Relaxed structures from a DFT study of the ligand transfer F* + SiCl3(CH3) → Cl* + SiFCl2(CH3), which hands Cl to a top Al atom (originally bonded to 3 O and 3 F) on fluorinated α-Al2O3(0001), with 15.3 F per nm²

They can include metastable forms and reference structures, such as a clean host or a free molecule. Learned potentials proposed many of the starting structures, and made any amorphous part.

A slab (Al42CCl3F42H3O42Si), relaxed in r2SCAN+rVV10 with the first 28 atoms held:
134
Lattice="12.5758 0 0 -6.2879 10.891 0 0 0 25" pbc="T T F"
F 10.91 0.639 6
F 1.387 1.123 6.001
F 3.873 1.349 6.001
F 6.419 2.195 6.001
F 9.472 2.679 6
F -0.618 2.905 6
F 1.928 3.751 6
F 4.981 4.235 6
F 7.466 4.461 6
F -2.563 5.307 6
F 0.489 5.791 6
F 2.975 6.017 6
F 5.521 6.863 6
F -4.002 7.347 6
F -1.516 7.573 6
F 1.03 8.419 6.001
F 4.082 8.903 6
F 6.568 9.129 6
F -3.462 9.975 6
F -0.409 10.459 6
F 2.077 10.684 6
Al 5.391 1.038 6.824
Al 0.899 2.593 6.824
Al 8.984 4.149 6.824
Al 4.492 5.705 6.824
Al 0.001 7.261 6.824
Al -4.491 8.817 6.824
Al 3.594 10.373 6.824
Al 2.695 0.519 7.153
Al 10.78 2.074 7.153
Al 6.289 3.63 7.153
Al 1.797 5.187 7.152
Al -2.694 6.742 7.153
Al 5.391 8.299 7.153
Al 0.899 9.854 7.153
O 4.28 0.077 8.066
O 6.778 0.557 8.066
O 9.605 0.924 8.066
O -0.211 1.632 8.066
O 2.287 2.112 8.066
O 5.113 2.481 8.066
O 7.873 3.188 8.066
O 10.371 3.668 8.066
O 0.622 4.036 8.065
O 3.381 4.744 8.065
O 5.88 5.224 8.066
O 8.706 5.591 8.066
O -1.11 6.3 8.066
O 1.388 6.78 8.066
O 4.215 7.147 8.066
O 6.975 7.855 8.066
O -3.103 8.335 8.066
O -0.277 8.703 8.066
O 2.483 9.412 8.066
O 4.982 9.892 8.066
O -4.768 10.259 8.066
Al 0.001 0 8.883
Al 8.085 1.556 8.881
Al 3.594 3.112 8.88
Al -0.897 4.668 8.879
Al 7.187 6.224 8.882
Al 2.696 7.78 8.881
Al -1.796 9.336 8.881
Al 5.391 1.038 9.426
Al 0.899 2.593 9.425
Al 8.983 4.15 9.426
Al 4.492 5.705 9.425
Al 0 7.262 9.426
Al -4.491 8.816 9.426
Al 3.595 10.373 9.426
O 8.362 0.113 10.242
O 11.189 0.483 10.242
O 1.112 0.961 10.241
O 3.87 1.67 10.242
O 6.698 2.039 10.242
O 9.198 2.518 10.243
O -0.621 3.225 10.241
O 2.206 3.595 10.241
O 4.706 4.074 10.243
O 7.463 4.781 10.243
O -2.286 5.151 10.242
O 0.214 5.629 10.241
O 2.972 6.335 10.241
O 5.799 6.706 10.242
O 8.298 7.185 10.242
O -1.519 7.892 10.243
O 1.308 8.262 10.242
O 3.807 8.739 10.239
O 6.565 9.448 10.241
O -3.183 9.817 10.239
O -0.683 10.296 10.24
Al 2.696 0.517 11.16
Al 10.78 2.075 11.161
Al 6.289 3.631 11.164
Al 1.798 5.187 11.159
Al -2.695 6.745 11.165
Al 5.389 8.297 11.161
Al 0.9 9.855 11.163
Al 8.086 1.556 11.477
Al 3.596 3.112 11.475
Al -0.9 4.67 11.472
Al 7.186 6.225 11.478
Al 2.695 7.779 11.476
Al -1.795 9.336 11.477
Al -6.287 10.888 11.48
F 7.057 0.401 12.311
F 9.603 1.244 12.31
F -0.48 1.473 12.308
F 2.559 1.96 12.308
F 5.108 2.798 12.311
F 7.6 3.025 12.311
F -1.922 3.513 12.313
F 0.615 4.354 12.309
F 3.104 4.576 12.314
F 6.158 5.069 12.311
F 8.702 5.911 12.311
F -1.383 6.137 12.311
F 1.667 6.623 12.31
F 4.209 7.463 12.309
F 6.7 7.694 12.31
F -2.825 8.183 12.31
F -0.28 9.022 12.311
F 2.211 9.248 12.31
F 5.249 9.734 12.301
F -4.768 10.577 12.307
F -2.276 10.81 12.301
H 0.894 2.699 14.184
C 0.824 2.728 15.271
Cl 6.189 10.566 15.275
Cl 3.102 0.501 15.414
H -0.19 3.019 15.55
H 1.523 3.474 15.65
Si 1.222 1.075 15.962
Cl 1.124 1.091 17.998

A slab (Al42CCl3F42H3O42Si), relaxed in r2SCAN+rVV10 with the first 28 atoms held:
134
Lattice="12.5758 0 0 -6.2879 10.891 0 0 0 25" pbc="T T F"
F 10.91 0.639 6
F 1.387 1.123 6.001
F 3.873 1.349 6.001
F 6.419 2.195 6.001
F 9.472 2.679 6
F -0.618 2.905 6
F 1.928 3.751 6
F 4.981 4.235 6
F 7.466 4.461 6
F -2.563 5.307 6
F 0.489 5.791 6
F 2.975 6.017 6
F 5.521 6.863 6
F -4.002 7.347 6
F -1.516 7.573 6
F 1.03 8.419 6.001
F 4.082 8.903 6
F 6.568 9.129 6
F -3.462 9.975 6
F -0.409 10.459 6
F 2.077 10.684 6
Al 5.391 1.038 6.824
Al 0.899 2.593 6.824
Al 8.984 4.149 6.824
Al 4.492 5.705 6.824
Al 0.001 7.261 6.824
Al -4.491 8.817 6.824
Al 3.594 10.373 6.824
Al 2.695 0.519 7.152
Al 10.78 2.074 7.153
Al 6.289 3.63 7.153
Al 1.797 5.186 7.153
Al -2.694 6.742 7.152
Al 5.39 8.298 7.153
Al 0.9 9.854 7.152
O 4.28 0.076 8.065
O 6.779 0.556 8.066
O 9.605 0.924 8.065
O -0.211 1.632 8.066
O 2.287 2.112 8.066
O 5.114 2.479 8.066
O 7.873 3.188 8.066
O 10.371 3.668 8.066
O 0.622 4.036 8.066
O 3.382 4.743 8.066
O 5.88 5.223 8.066
O 8.706 5.592 8.066
O -1.11 6.3 8.065
O 1.389 6.78 8.066
O 4.215 7.147 8.065
O 6.975 7.855 8.066
O -3.103 8.335 8.065
O -0.276 8.703 8.065
O 2.483 9.411 8.065
O 4.982 9.891 8.066
O -4.768 10.259 8.066
Al 0 0 8.883
Al 8.086 1.556 8.882
Al 3.594 3.111 8.881
Al -0.897 4.668 8.882
Al 7.187 6.223 8.881
Al 2.696 7.78 8.88
Al -1.795 9.335 8.878
Al 5.392 1.037 9.424
Al 0.898 2.593 9.425
Al 8.983 4.149 9.426
Al 4.492 5.704 9.426
Al 0.001 7.261 9.425
Al -4.491 8.816 9.425
Al 3.594 10.373 9.426
O 8.362 0.113 10.242
O 11.189 0.483 10.241
O 1.112 0.961 10.241
O 3.871 1.668 10.24
O 6.697 2.038 10.242
O 9.197 2.517 10.241
O -0.622 3.226 10.24
O 2.206 3.593 10.243
O 4.705 4.072 10.242
O 7.463 4.78 10.242
O -2.287 5.151 10.242
O 0.214 5.629 10.24
O 2.971 6.335 10.241
O 5.799 6.705 10.241
O 8.299 7.185 10.242
O -1.52 7.892 10.241
O 1.307 8.262 10.242
O 3.806 8.739 10.239
O 6.566 9.448 10.243
O -3.183 9.817 10.24
O -0.683 10.296 10.241
Al 2.695 0.519 11.153
Al 10.781 2.075 11.164
Al 6.289 3.63 11.163
Al 1.797 5.187 11.163
Al -2.695 6.742 11.163
Al 5.39 8.297 11.161
Al 0.9 9.854 11.163
Al -0.001 0 11.483
Al 8.087 1.556 11.477
Al 3.593 3.113 11.477
Al -0.899 4.668 11.477
Al 7.186 6.224 11.477
Al 2.696 7.779 11.476
Al -1.794 9.333 11.472
F 7.057 0.401 12.311
F 9.601 1.241 12.31
F -0.482 1.474 12.304
F 2.57 1.95 12.31
F 5.107 2.797 12.312
F 7.599 3.024 12.311
F -1.928 3.514 12.31
F 0.617 4.357 12.308
F 3.106 4.579 12.312
F 6.157 5.068 12.31
F 8.701 5.912 12.312
F -1.384 6.138 12.31
F 1.666 6.625 12.31
F 4.21 7.464 12.309
F 6.7 7.693 12.31
F -2.824 8.183 12.311
F -0.282 9.023 12.311
F 2.21 9.248 12.31
F 5.25 9.734 12.301
F -4.768 10.577 12.31
F -2.28 10.803 12.309
H 2.991 0.206 14.579
Cl 0.952 2.845 15.135
Cl 6.027 10.661 15.267
C 2.855 0.334 15.653
Si 1.185 1.013 16.001
H 3.623 1.012 16.027
H -3.316 10.256 16.141
Cl 0.888 1.212 18.009

A slab (Al42CCl3F42H3O42Si), relaxed in r2SCAN+rVV10 with the first 28 atoms held:
134
Lattice="12.5758 0 0 -6.2879 10.891 0 0 0 25" pbc="T T F"
F 10.91 0.639 6
F 1.387 1.123 6.001
F 3.873 1.349 6.001
F 6.419 2.195 6.001
F 9.472 2.679 6
F -0.618 2.905 6
F 1.928 3.751 6
F 4.981 4.235 6
F 7.466 4.461 6
F -2.563 5.307 6
F 0.489 5.791 6
F 2.975 6.017 6
F 5.521 6.863 6
F -4.002 7.347 6
F -1.516 7.573 6
F 1.03 8.419 6.001
F 4.082 8.903 6
F 6.568 9.129 6
F -3.462 9.975 6
F -0.409 10.459 6
F 2.077 10.684 6
Al 5.391 1.038 6.824
Al 0.899 2.593 6.824
Al 8.984 4.149 6.824
Al 4.492 5.705 6.824
Al 0.001 7.261 6.824
Al -4.491 8.817 6.824
Al 3.594 10.373 6.824
Al 2.696 0.519 7.153
Al 10.78 2.075 7.153
Al 6.289 3.63 7.153
Al 1.797 5.186 7.153
Al -2.694 6.742 7.153
Al 5.39 8.299 7.153
Al 0.899 9.854 7.153
O 4.28 0.077 8.066
O 6.778 0.556 8.066
O 9.605 0.924 8.066
O -0.212 1.632 8.065
O 2.287 2.112 8.066
O 5.113 2.48 8.066
O 7.873 3.188 8.066
O 10.371 3.668 8.066
O 0.622 4.036 8.066
O 3.382 4.744 8.066
O 5.88 5.223 8.065
O 8.707 5.591 8.065
O -1.11 6.3 8.066
O 1.388 6.78 8.066
O 4.215 7.147 8.066
O 6.975 7.855 8.065
O -3.103 8.335 8.066
O -0.277 8.703 8.066
O 2.483 9.411 8.066
O 4.982 9.891 8.066
O -4.768 10.259 8.066
Al 0.001 0.001 8.882
Al 8.086 1.556 8.881
Al 3.594 3.112 8.881
Al -0.897 4.668 8.881
Al 7.187 6.224 8.878
Al 2.696 7.78 8.881
Al -1.796 9.336 8.882
Al 5.39 1.037 9.426
Al 0.899 2.594 9.426
Al 8.984 4.148 9.425
Al 4.491 5.705 9.425
Al 0.001 7.261 9.426
Al -4.49 8.818 9.425
Al 3.594 10.373 9.426
O 8.361 0.113 10.242
O 11.189 0.483 10.24
O 1.112 0.961 10.241
O 3.87 1.669 10.242
O 6.697 2.038 10.242
O 9.197 2.517 10.242
O -0.621 3.225 10.242
O 2.206 3.595 10.242
O 4.706 4.074 10.242
O 7.463 4.78 10.241
O -2.286 5.15 10.242
O 0.214 5.629 10.242
O 2.972 6.336 10.242
O 5.799 6.707 10.24
O 8.299 7.184 10.241
O -1.519 7.892 10.242
O 1.308 8.262 10.242
O 3.807 8.739 10.24
O 6.565 9.448 10.24
O -3.183 9.817 10.241
O -0.684 10.296 10.242
Al 2.695 0.519 11.163
Al 10.78 2.074 11.164
Al 6.288 3.63 11.162
Al 1.797 5.186 11.164
Al -2.693 6.743 11.16
Al 5.39 8.3 11.16
Al 0.899 9.854 11.164
Al 0.001 -0.001 11.477
Al 8.085 1.556 11.477
Al 3.593 3.112 11.477
Al -0.897 4.667 11.477
Al 7.186 6.224 11.47
Al 2.696 7.779 11.477
Al -1.796 9.336 11.478
F 7.056 0.402 12.31
F 9.6 1.243 12.311
F -0.485 1.468 12.311
F 2.564 1.957 12.31
F 5.109 2.801 12.311
F 7.599 3.026 12.31
F -1.927 3.513 12.311
F 0.617 4.354 12.311
F 3.11 4.581 12.311
F 6.158 5.071 12.311
F 8.7 5.91 12.31
F -1.386 6.135 12.311
F 1.668 6.624 12.312
F 4.212 7.464 12.311
F 6.703 7.693 12.307
F -2.827 8.179 12.311
F -0.281 9.021 12.311
F 2.211 9.248 12.31
F 5.252 9.736 12.301
F -4.771 10.575 12.305
F -2.281 10.804 12.31
H 6.12 6.419 14.741
H 7.89 6.593 14.672
C 7.029 6.511 15.338
Cl 6.708 9.69 15.292
H 7.143 5.614 15.949
Si 6.933 7.998 16.413
Cl -3.938 8.194 17.515
Cl 5.347 7.863 17.687
